Relaxed structures from a DFT study of O at the Σ3 (112)[1-10] symmetric tilt grain boundary in fcc Rh

They can include metastable forms and reference structures, such as a clean host or a free molecule. Learned potentials proposed many of the starting structures, and made any amorphous part.

A periodic cell (1 O and 127 Rh atoms), relaxed in r2SCAN with the first 24 atoms held:
128
Lattice="5.3749 6.5829 0 -5.3749 6.5829 0 0 0 25.2378" pbc="T T T"
Rh 0.672 1.58 0.533
Rh -2.016 8.163 0.533
Rh 0.672 8.163 0.533
Rh 3.359 8.163 0.533
Rh -3.359 6.036 1.347
Rh -0.672 6.036 1.347
Rh 2.016 6.036 1.347
Rh 4.703 6.036 1.347
Rh -2.016 3.812 1.971
Rh 0.672 3.812 1.971
Rh -2.016 10.395 1.971
Rh 0.672 10.395 1.971
Rh -4.703 7.104 23.267
Rh -2.016 7.104 23.267
Rh 0.672 7.104 23.267
Rh 3.359 7.104 23.267
Rh -0.672 2.744 23.891
Rh 2.016 2.744 23.891
Rh -0.672 9.327 23.891
Rh 2.016 9.327 23.891
Rh -2.016 4.871 24.705
Rh 0.672 4.871 24.705
Rh 3.359 4.871 24.705
Rh 0.672 11.454 24.705
Rh -0.672 1.648 2.819
Rh -3.36 8.228 2.817
Rh -0.672 8.229 2.815
Rh 2.016 8.227 2.817
Rh -4.705 6.024 3.641
Rh -2.015 6.021 3.643
Rh 0.671 6.022 3.643
Rh 3.361 6.025 3.642
Rh -0.673 3.833 4.338
Rh 2.015 3.836 4.336
Rh -0.673 10.417 4.335
Rh 2.014 10.419 4.335
Rh -2.014 8.23 5.146
Rh 0.669 8.23 5.147
Rh 0.677 1.649 5.158
Rh 3.354 8.231 5.159
Rh -3.364 6.037 5.946
Rh 2.018 6.037 5.947
Rh -0.673 6.042 5.952
Rh 4.702 6.035 5.952
Rh -2.019 3.839 6.666
Rh 0.675 3.839 6.665
Rh -2.012 10.417 6.67
Rh 0.669 10.416 6.669
Rh -0.673 1.656 7.467
Rh -3.361 8.225 7.466
Rh -0.673 8.229 7.476
Rh 2.015 8.226 7.467
Rh -4.706 6.042 8.28
Rh -2.019 6.048 8.269
Rh 0.674 6.049 8.269
Rh 3.362 6.041 8.281
Rh -0.673 3.87 8.976
Rh 2.02 3.852 8.978
Rh -0.673 10.426 9.001
Rh 2.008 10.435 8.977
Rh 0.665 1.652 9.791
Rh -2.027 8.231 9.82
Rh 0.68 8.231 9.819
Rh 3.364 8.235 9.792
Rh -3.37 6.064 10.648
Rh -0.673 6.091 10.554
Rh 2.024 6.063 10.647
Rh 4.702 6.054 10.656
Rh -2.025 3.844 11.264
Rh 0.678 3.844 11.265
Rh -2 10.375 11.285
Rh 0.654 10.376 11.284
Rh -0.674 1.725 12.092
Rh -3.406 8.316 12.071
Rh 2.058 8.318 12.071
O -0.676 6.84 12.453
Rh -0.675 11.564 13.149
Rh -0.675 4.92 13.204
Rh -3.384 4.974 13.152
Rh 2.035 4.974 13.152
Rh -2.038 7.181 13.906
Rh 0.689 7.18 13.905
Rh -4.705 7.115 13.966
Rh 3.358 7.115 13.965
Rh -0.673 2.755 14.604
Rh 2.013 2.759 14.578
Rh 2.014 9.342 14.578
Rh -0.674 9.365 14.648
Rh 3.356 4.935 15.442
Rh 0.67 11.517 15.442
Rh -2.028 4.917 15.462
Rh 0.678 4.917 15.462
Rh -3.346 7.136 16.235
Rh 1.999 7.136 16.233
Rh -0.673 7.144 16.252
Rh 4.701 7.115 16.276
Rh -2.016 2.735 16.955
Rh 0.67 2.735 16.955
Rh -2.019 9.327 16.961
Rh 0.673 9.327 16.96
Rh -3.362 4.938 17.772
Rh -0.673 4.931 17.774
Rh 2.016 4.938 17.773
Rh -0.673 11.514 17.781
Rh -4.707 7.126 18.579
Rh -2.018 7.124 18.563
Rh 0.673 7.124 18.563
Rh 3.361 7.126 18.578
Rh -0.673 2.742 19.288
Rh 2.015 2.743 19.282
Rh -0.673 9.327 19.286
Rh 2.013 9.326 19.282
Rh -2.017 4.935 20.089
Rh 0.671 4.934 20.089
Rh 3.359 4.934 20.096
Rh 0.671 11.517 20.095
Rh -3.355 7.123 20.897
Rh -0.672 7.121 20.902
Rh 2.011 7.123 20.897
Rh 4.703 7.123 20.908
Rh -2.017 2.727 21.596
Rh 0.672 2.727 21.596
Rh -2.015 9.31 21.595
Rh 0.671 9.31 21.595
Rh -3.359 4.935 22.423
Rh -0.672 4.935 22.422
Rh 2.015 4.936 22.423
Rh -0.672 11.517 22.427

A slab (1 O and 128 Rh atoms), relaxed in r2SCAN with the first 24 atoms held:
129
Lattice="5.3749 6.5829 0 -5.3749 6.5829 0 0 0 36.99" pbc="T T F"
Rh -4.706 7.118 16.522
Rh -2.018 7.118 16.522
Rh 0.669 7.118 16.522
Rh 3.356 7.118 16.522
Rh -0.675 2.756 17.149
Rh 2.013 2.756 17.149
Rh -0.675 9.339 17.149
Rh 2.013 9.339 17.149
Rh -2.019 4.884 17.958
Rh 0.669 4.884 17.958
Rh 3.357 4.884 17.958
Rh 0.669 11.467 17.958
Rh 0.669 1.593 19.028
Rh -2.018 8.175 19.028
Rh 0.669 8.175 19.028
Rh 3.356 8.175 19.028
Rh -3.362 6.047 19.837
Rh -0.675 6.047 19.837
Rh 2.013 6.048 19.837
Rh 4.7 6.047 19.837
Rh -2.019 3.826 20.464
Rh 0.669 3.826 20.464
Rh -2.018 10.409 20.464
Rh 0.669 10.409 20.464
Rh -3.363 5.001 6.494
Rh -0.676 5.001 6.494
Rh 2.012 5.001 6.494
Rh -0.676 11.584 6.494
Rh -4.708 7.143 7.213
Rh -2.021 7.143 7.213
Rh 0.667 7.143 7.213
Rh 3.354 7.143 7.213
Rh -0.676 2.734 7.857
Rh 2.011 2.734 7.858
Rh -0.676 9.317 7.858
Rh 2.011 9.317 7.858
Rh -2.019 4.938 8.712
Rh 0.668 4.938 8.712
Rh 3.355 4.938 8.712
Rh 0.668 11.521 8.712
Rh -3.364 7.161 9.507
Rh -0.676 7.161 9.507
Rh 2.011 7.161 9.507
Rh 4.699 7.161 9.507
Rh -2.019 2.76 10.218
Rh 0.669 2.76 10.218
Rh -2.019 9.343 10.218
Rh 0.669 9.343 10.218
Rh -3.362 4.941 11.01
Rh -0.675 4.941 11.01
Rh 2.013 4.941 11.01
Rh -0.675 11.524 11.01
Rh -4.706 7.133 11.806
Rh -2.019 7.133 11.806
Rh 0.669 7.134 11.806
Rh 3.356 7.133 11.806
Rh -0.675 2.756 12.542
Rh 2.013 2.756 12.542
Rh -0.675 9.339 12.542
Rh 2.013 9.339 12.542
Rh -2.019 4.952 13.347
Rh 0.669 4.952 13.347
Rh 3.356 4.952 13.347
Rh 0.669 11.535 13.347
Rh -3.362 7.139 14.148
Rh -0.675 7.139 14.148
Rh 2.013 7.139 14.148
Rh 4.7 7.139 14.148
Rh -2.019 2.742 14.848
Rh 0.669 2.741 14.848
Rh -2.019 9.325 14.848
Rh 0.669 9.324 14.848
Rh -3.362 4.951 15.678
Rh -0.675 4.951 15.678
Rh 2.013 4.95 15.678
Rh -0.675 11.534 15.678
Rh -0.676 1.658 21.308
Rh -3.361 8.241 21.308
Rh -0.673 8.242 21.309
Rh 2.011 8.242 21.309
Rh -4.706 6.032 22.137
Rh -2.018 6.032 22.138
Rh 0.669 6.03 22.136
Rh 3.356 6.032 22.138
Rh -0.673 3.845 22.839
Rh 2.011 3.845 22.839
Rh -0.677 10.43 22.839
Rh 2.015 10.431 22.839
Rh 0.668 1.659 23.64
Rh -2.022 8.242 23.641
Rh 0.668 8.242 23.636
Rh 3.359 8.242 23.641
Rh -3.362 6.047 24.444
Rh -0.674 6.044 24.444
Rh 2.012 6.044 24.444
Rh 4.7 6.047 24.444
Rh -2.018 3.844 25.179
Rh 0.669 3.84 25.186
Rh -2.02 10.427 25.179
Rh 0.668 10.425 25.184
Rh -0.682 1.652 25.975
Rh -3.356 8.235 25.975
Rh -0.667 8.229 25.963
Rh 2.005 8.229 25.963
Rh -4.706 6.041 26.758
Rh 0.669 6.048 26.768
Rh -2.015 6.052 26.767
Rh 3.352 6.052 26.767
Rh -0.665 3.866 27.505
Rh 2.001 3.866 27.504
Rh -0.682 10.448 27.474
Rh 2.017 10.447 27.474
Rh 0.668 1.63 28.244
Rh -2.028 8.231 28.276
Rh 0.668 8.231 28.27
Rh 3.364 8.231 28.277
Rh -3.372 6.042 29.12
Rh -0.679 6.023 29.131
Rh 2.013 6.024 29.131
Rh 4.707 6.041 29.119
Rh -2.064 3.865 29.758
Rh -1.976 10.449 29.758
Rh 0.667 10.427 29.777
Rh 0.668 3.9 29.856
Rh -0.744 1.658 30.55
Rh -3.296 8.239 30.548
Rh -0.675 8.286 30.493
Rh 2.01 8.287 30.493
O 0.669 2.664 31.448

A slab (1 O and 128 Rh atoms), relaxed in r2SCAN with the first 24 atoms held:
129
Lattice="5.3749 6.5829 0 -5.3749 6.5829 0 0 0 36.99" pbc="T T F"
Rh -4.706 7.118 16.522
Rh -2.018 7.118 16.522
Rh 0.669 7.118 16.522
Rh 3.356 7.118 16.522
Rh -0.675 2.756 17.149
Rh 2.013 2.756 17.149
Rh -0.675 9.339 17.149
Rh 2.013 9.339 17.149
Rh -2.019 4.884 17.958
Rh 0.669 4.884 17.958
Rh 3.357 4.884 17.958
Rh 0.669 11.467 17.958
Rh 0.669 1.593 19.028
Rh -2.018 8.175 19.028
Rh 0.669 8.175 19.028
Rh 3.356 8.175 19.028
Rh -3.362 6.047 19.837
Rh -0.675 6.047 19.837
Rh 2.013 6.048 19.837
Rh 4.7 6.047 19.837
Rh -2.019 3.826 20.464
Rh 0.669 3.826 20.464
Rh -2.018 10.409 20.464
Rh 0.669 10.409 20.464
Rh -3.363 5.003 6.495
Rh -0.676 5.003 6.494
Rh 2.012 5.003 6.494
Rh -0.676 11.585 6.495
Rh -4.708 7.144 7.213
Rh -2.021 7.144 7.213
Rh 0.666 7.144 7.213
Rh 3.354 7.144 7.213
Rh -0.676 2.736 7.858
Rh 2.011 2.736 7.858
Rh -0.676 9.318 7.858
Rh 2.011 9.319 7.858
Rh -2.02 4.94 8.712
Rh 0.668 4.94 8.712
Rh 3.355 4.94 8.712
Rh 0.668 11.523 8.712
Rh -3.364 7.163 9.508
Rh -0.677 7.163 9.508
Rh 2.011 7.163 9.508
Rh 4.698 7.163 9.508
Rh -2.019 2.761 10.219
Rh 0.668 2.761 10.219
Rh -2.019 9.344 10.219
Rh 0.668 9.344 10.219
Rh -3.362 4.942 11.011
Rh -0.675 4.942 11.011
Rh 2.013 4.942 11.01
Rh -0.675 11.525 11.011
Rh -4.706 7.135 11.807
Rh -2.019 7.135 11.807
Rh 0.668 7.135 11.807
Rh 3.356 7.135 11.807
Rh -0.675 2.757 12.542
Rh 2.013 2.757 12.542
Rh -0.675 9.34 12.542
Rh 2.013 9.34 12.542
Rh -2.019 4.953 13.347
Rh 0.668 4.953 13.347
Rh 3.356 4.953 13.347
Rh 0.668 11.536 13.348
Rh -3.362 7.14 14.148
Rh -0.675 7.14 14.148
Rh 2.012 7.14 14.148
Rh 4.7 7.14 14.148
Rh -2.019 2.742 14.848
Rh 0.669 2.742 14.848
Rh -2.019 9.325 14.848
Rh 0.669 9.325 14.848
Rh -3.362 4.951 15.678
Rh -0.675 4.951 15.678
Rh 2.012 4.951 15.678
Rh -0.675 11.534 15.678
Rh -0.677 1.658 21.308
Rh -3.36 8.241 21.308
Rh -0.672 8.243 21.311
Rh 2.01 8.243 21.311
Rh -4.706 6.033 22.137
Rh -2.019 6.034 22.137
Rh 0.669 6.031 22.135
Rh 3.357 6.034 22.137
Rh -0.674 3.847 22.837
Rh 2.012 3.847 22.837
Rh -0.675 10.432 22.839
Rh 2.013 10.432 22.839
Rh 0.668 1.66 23.638
Rh -2.025 8.243 23.642
Rh 0.668 8.243 23.639
Rh 3.361 8.244 23.643
Rh -3.362 6.047 24.445
Rh -0.675 6.042 24.441
Rh 2.013 6.042 24.441
Rh 4.7 6.047 24.445
Rh -2.019 3.84 25.181
Rh 0.668 3.836 25.179
Rh -2.019 10.423 25.181
Rh 0.668 10.43 25.187
Rh -0.683 1.651 25.982
Rh -3.355 8.235 25.982
Rh -0.664 8.234 25.953
Rh 2.001 8.234 25.953
Rh -4.707 6.049 26.771
Rh -2.015 6.057 26.762
Rh 0.668 6.055 26.763
Rh 3.351 6.057 26.761
Rh -0.672 3.867 27.484
Rh 2.008 3.868 27.484
Rh -0.68 10.449 27.488
Rh 2.016 10.448 27.488
Rh 0.668 1.641 28.262
Rh -2.031 8.227 28.289
Rh 0.668 8.227 28.274
Rh 3.366 8.227 28.29
Rh -3.359 6.032 29.105
Rh -0.684 6.024 29.121
Rh 2.018 6.024 29.121
Rh 4.693 6.032 29.104
Rh -2.007 3.832 29.777
Rh 0.667 3.888 29.757
Rh -2.033 10.414 29.778
Rh 0.667 10.424 29.777
Rh -0.681 8.288 30.49
Rh 2.015 8.287 30.49
Rh -0.734 1.682 30.606
Rh -3.306 8.263 30.605
O 0.667 1.418 31.809

A slab (1 O and 128 Rh atoms), relaxed in r2SCAN with the first 24 atoms held:
129
Lattice="5.3749 6.5829 0 -5.3749 6.5829 0 0 0 36.99" pbc="T T F"
Rh -4.706 7.118 16.522
Rh -2.018 7.118 16.522
Rh 0.669 7.118 16.522
Rh 3.356 7.118 16.522
Rh -0.675 2.756 17.149
Rh 2.013 2.756 17.149
Rh -0.675 9.339 17.149
Rh 2.013 9.339 17.149
Rh -2.019 4.884 17.958
Rh 0.669 4.884 17.958
Rh 3.357 4.884 17.958
Rh 0.669 11.467 17.958
Rh 0.669 1.593 19.028
Rh -2.018 8.175 19.028
Rh 0.669 8.175 19.028
Rh 3.356 8.175 19.028
Rh -3.362 6.047 19.837
Rh -0.675 6.047 19.837
Rh 2.013 6.048 19.837
Rh 4.7 6.047 19.837
Rh -2.019 3.826 20.464
Rh 0.669 3.826 20.464
Rh -2.018 10.409 20.464
Rh 0.669 10.409 20.464
O -3.365 8.177 6.2
Rh -3.364 4.907 6.494
Rh -0.66 4.993 6.495
Rh 2.011 5.05 6.48
Rh -0.692 11.576 6.495
Rh -4.745 7.119 7.111
Rh -1.984 7.118 7.112
Rh 0.663 7.159 7.207
Rh 3.357 7.159 7.207
Rh 2.012 2.774 7.803
Rh -0.718 2.757 7.883
Rh -0.634 9.34 7.884
Rh 2.011 9.312 7.877
Rh -2.022 4.943 8.719
Rh 0.673 4.94 8.713
Rh 3.349 4.94 8.713
Rh 0.67 11.526 8.719
Rh -3.363 7.139 9.526
Rh -0.694 7.163 9.486
Rh 2.011 7.159 9.504
Rh 4.716 7.164 9.485
Rh -2.016 2.748 10.238
Rh 0.673 2.757 10.211
Rh -2.023 9.34 10.211
Rh 0.666 9.331 10.238
Rh -3.363 4.938 11.013
Rh -0.67 4.942 11.01
Rh 2.012 4.937 11.012
Rh -0.68 11.526 11.01
Rh -4.712 7.136 11.804
Rh -2.014 7.136 11.804
Rh 0.673 7.133 11.809
Rh 3.352 7.133 11.809
Rh -0.675 2.757 12.548
Rh 2.013 2.755 12.538
Rh -0.675 9.34 12.548
Rh 2.013 9.342 12.545
Rh 0.669 4.95 13.347
Rh 3.356 4.95 13.347
Rh -2.019 4.952 13.347
Rh 0.669 11.534 13.347
Rh -3.363 7.137 14.147
Rh -0.678 7.138 14.145
Rh 2.013 7.137 14.146
Rh 4.703 7.138 14.145
Rh -2.017 2.741 14.85
Rh -2.021 9.321 14.85
Rh 0.667 9.324 14.85
Rh 0.671 2.738 14.85
Rh -3.362 4.949 15.679
Rh -0.675 4.951 15.678
Rh 2.013 4.951 15.679
Rh -0.675 11.534 15.677
Rh -0.675 1.659 21.308
Rh -3.362 8.242 21.307
Rh -0.675 8.241 21.308
Rh 2.013 8.242 21.308
Rh -4.706 6.032 22.138
Rh -2.019 6.032 22.138
Rh 0.669 6.032 22.138
Rh 3.356 6.032 22.138
Rh -0.675 3.847 22.838
Rh 2.013 3.848 22.838
Rh -0.675 10.43 22.838
Rh 2.012 10.43 22.838
Rh 0.669 1.66 23.638
Rh -2.019 8.243 23.638
Rh 0.669 8.243 23.639
Rh 3.356 8.243 23.639
Rh -3.362 6.047 24.444
Rh -0.675 6.047 24.444
Rh 2.013 6.047 24.444
Rh 4.7 6.047 24.444
Rh -2.019 3.841 25.179
Rh 0.669 3.841 25.179
Rh -2.019 10.424 25.179
Rh 0.669 10.424 25.179
Rh -0.675 1.649 25.975
Rh -3.362 8.232 25.975
Rh -0.675 8.232 25.975
Rh 2.013 8.232 25.975
Rh -4.706 6.051 26.767
Rh -2.019 6.051 26.767
Rh 0.669 6.051 26.767
Rh 3.356 6.051 26.767
Rh -0.676 3.87 27.478
Rh 2.011 3.87 27.478
Rh -0.676 10.452 27.478
Rh 2.011 10.452 27.478
Rh 0.668 1.647 28.274
Rh -2.019 8.229 28.274
Rh 0.668 8.229 28.274
Rh 3.356 8.229 28.274
Rh -3.363 6.025 29.127
Rh -0.676 6.025 29.127
Rh 2.012 6.025 29.127
Rh 4.699 6.025 29.127
Rh -2.021 3.851 29.772
Rh 0.667 3.851 29.772
Rh -2.021 10.434 29.772
Rh 0.667 10.434 29.772
Rh -0.675 1.709 30.491
Rh -3.363 8.292 30.491
Rh -0.675 8.292 30.491
Rh 2.012 8.292 30.491

A slab (1 O and 128 Rh atoms), relaxed in r2SCAN with the first 24 atoms held:
129
Lattice="5.3749 6.5829 0 -5.3749 6.5829 0 0 0 36.99" pbc="T T F"
Rh -4.706 7.118 16.522
Rh -2.018 7.118 16.522
Rh 0.669 7.118 16.522
Rh 3.356 7.118 16.522
Rh -0.675 2.756 17.149
Rh 2.013 2.756 17.149
Rh -0.675 9.339 17.149
Rh 2.013 9.339 17.149
Rh -2.019 4.884 17.958
Rh 0.669 4.884 17.958
Rh 3.357 4.884 17.958
Rh 0.669 11.467 17.958
Rh 0.669 1.593 19.028
Rh -2.018 8.175 19.028
Rh 0.669 8.175 19.028
Rh 3.356 8.175 19.028
Rh -3.362 6.047 19.837
Rh -0.675 6.047 19.837
Rh 2.013 6.048 19.837
Rh 4.7 6.047 19.837
Rh -2.019 3.826 20.464
Rh 0.669 3.826 20.464
Rh -2.018 10.409 20.464
Rh 0.669 10.409 20.464
Rh -3.363 5.003 6.496
Rh -0.676 5.003 6.496
Rh 2.012 5.003 6.496
Rh -0.676 11.586 6.496
Rh -4.708 7.145 7.215
Rh -2.021 7.145 7.215
Rh 0.667 7.145 7.215
Rh 3.354 7.145 7.215
Rh -0.676 2.736 7.859
Rh 2.011 2.736 7.859
Rh -0.676 9.319 7.859
Rh 2.011 9.319 7.859
Rh -2.02 4.94 8.713
Rh 0.668 4.94 8.713
Rh 3.355 4.94 8.713
Rh 0.668 11.523 8.713
Rh -3.364 7.163 9.508
Rh -0.677 7.163 9.508
Rh 2.011 7.163 9.508
Rh 4.699 7.163 9.508
Rh -2.019 2.761 10.219
Rh 0.668 2.761 10.219
Rh -2.019 9.344 10.219
Rh 0.669 9.344 10.219
Rh -3.362 4.942 11.011
Rh -0.675 4.942 11.011
Rh 2.013 4.942 11.011
Rh -0.675 11.525 11.011
Rh -4.706 7.135 11.807
Rh -2.019 7.135 11.807
Rh 0.669 7.135 11.807
Rh 3.356 7.135 11.807
Rh -0.675 2.757 12.542
Rh 2.013 2.757 12.543
Rh -0.675 9.34 12.542
Rh 2.013 9.34 12.542
Rh -2.019 4.953 13.348
Rh 0.669 4.953 13.348
Rh 3.356 4.953 13.348
Rh 0.668 11.536 13.348
Rh -3.362 7.14 14.149
Rh -0.675 7.14 14.148
Rh 2.012 7.14 14.148
Rh 4.7 7.14 14.149
Rh -2.019 2.742 14.848
Rh 0.669 2.742 14.849
Rh -2.019 9.325 14.848
Rh 0.669 9.325 14.849
Rh -3.362 4.951 15.678
Rh -0.675 4.951 15.678
Rh 2.013 4.951 15.678
Rh -0.675 11.534 15.678
Rh -0.673 1.658 21.307
Rh -3.362 8.241 21.309
Rh -0.676 8.241 21.307
Rh 2.013 8.241 21.304
Rh -4.706 6.032 22.137
Rh -2.018 6.033 22.136
Rh 0.67 6.03 22.137
Rh 3.355 6.031 22.137
Rh -0.669 3.847 22.839
Rh 2.013 3.844 22.837
Rh -0.681 10.43 22.839
Rh 2.013 10.428 22.833
Rh 0.669 1.66 23.642
Rh -2.02 8.243 23.642
Rh 0.665 8.238 23.632
Rh 3.359 8.238 23.631
Rh -3.362 6.05 24.446
Rh -0.678 6.046 24.447
Rh 2.013 6.048 24.444
Rh 4.703 6.046 24.446
Rh -2.026 3.843 25.158
Rh 0.665 3.845 25.188
Rh -2.015 10.428 25.188
Rh 0.676 10.427 25.159
Rh -0.676 1.656 25.971
Rh -3.363 8.233 25.975
Rh -0.674 8.238 25.972
Rh 2.012 8.233 25.963
Rh -4.704 6.04 26.776
Rh -2.022 6.04 26.776
Rh 0.667 6.049 26.762
Rh 3.358 6.049 26.762
Rh -0.661 3.867 27.504
Rh 2.012 3.866 27.485
Rh -0.691 10.45 27.504
Rh 2.012 10.431 27.457
Rh 0.665 1.637 28.263
Rh -2.017 8.219 28.263
Rh 0.662 8.237 28.26
Rh 3.361 8.237 28.26
Rh -0.67 6.019 29.124
Rh 4.694 6.019 29.123
Rh 2.012 6.071 29.085
Rh -3.363 6.037 29.151
Rh -2.012 3.86 29.764
Rh 0.659 10.443 29.765
Rh 0.653 3.888 29.863
Rh -2.006 10.469 29.862
Rh -0.743 1.66 30.494
Rh -0.608 8.245 30.494
Rh -3.364 8.273 30.488
Rh 2.012 8.309 30.481
O 2.01 3.538 31.275
